Relaxed point defects in GaAlN2 (Pna21)

Each is one defect in a periodic cell, named by the atoms that it adds and removes. Nearby atoms may have rearranged, and its site needn't be the most stable one. Unless it was free, the lattice is the bulk crystal's, which may come from another functional.

Al in place of one N atom (Al17Ga16N31, charge -3, atomic moments summing to 0.6 μB), loosely relaxed in r2SCAN+rVV10:
64
Lattice="-5.4357 -6.2724 5.0839 5.4357 -6.2724 5.0839 -5.4357 6.2724 5.0839" pbc="T T T"
Ga -0.475 -0.834 2.57
N -3.128 -2.311 4.264
N -0.407 -3.859 4.432
N -3.186 0.728 4.429
N -0.467 -0.857 4.504
Al -4.971 -2.344 4.742
Ga 0.458 -5.456 5.11
Ga -5 -5.421 5.129
Ga -2.28 -3.886 5.056
Ga 3.189 -3.926 5.092
Al 0.452 -2.357 5.115
Al -2.288 -0.805 5.054
Ga -5 0.71 5.13
Ga -2.347 2.323 5.137
Al -5.006 3.92 5.083
N -2.08 -4.164 6.94
N -2.11 -0.523 6.868
N -2.402 -7.032 6.982
N 3.174 -6.948 6.993
N 0.507 -5.451 7.047
Al -4.705 -2.362 7.013
N 0.481 -2.389 6.983
N -5.042 3.883 6.96
N -4.997 -5.552 7.078
N 3.135 -4.002 7.05
N -4.964 0.94 7.061
N -2.318 2.341 7.062
Ga 2.246 -8.623 7.368
Ga -0.538 -7.014 7.512
Al -3.207 -5.456 7.62
Al -0.412 -3.917 7.646
Al -3.19 0.764 7.621
Al -5.893 2.389 7.647
Ga -3.225 -8.624 7.651
Al 2.238 -5.508 7.651
Al -5.977 -4.077 7.746
Ga -0.415 -0.78 7.66
Ga -5.959 -0.674 7.718
Ga -2.646 -2.336 7.86
N -0.488 -10.2 9.385
N -0.551 -7.059 9.448
N -3.16 -5.523 9.506
N -0.391 -3.917 9.535
N -3.149 0.732 9.512
N -8.621 0.765 9.518
N -3.207 -8.592 9.607
N -5.959 -3.985 9.644
N -8.65 -2.31 9.586
N -0.452 -0.788 9.623
N -6 -0.735 9.729
Al -5.045 -2.359 10.042
N -3.175 -2.331 10.024
Al -2.274 -7.054 10.165
Ga -4.982 -5.536 10.211
Ga -2.221 -3.972 10.2
Al -7.78 -0.755 10.208
Al -2.241 -0.756 10.212
N -2.368 -6.968 12.045
N -5.111 -2.382 12.03
N -4.923 -5.431 12.134
N -2.206 -4.01 12.142
Al -5.946 -3.946 12.611
Ga -3.123 -8.617 12.708
Al -3.184 -5.462 12.734
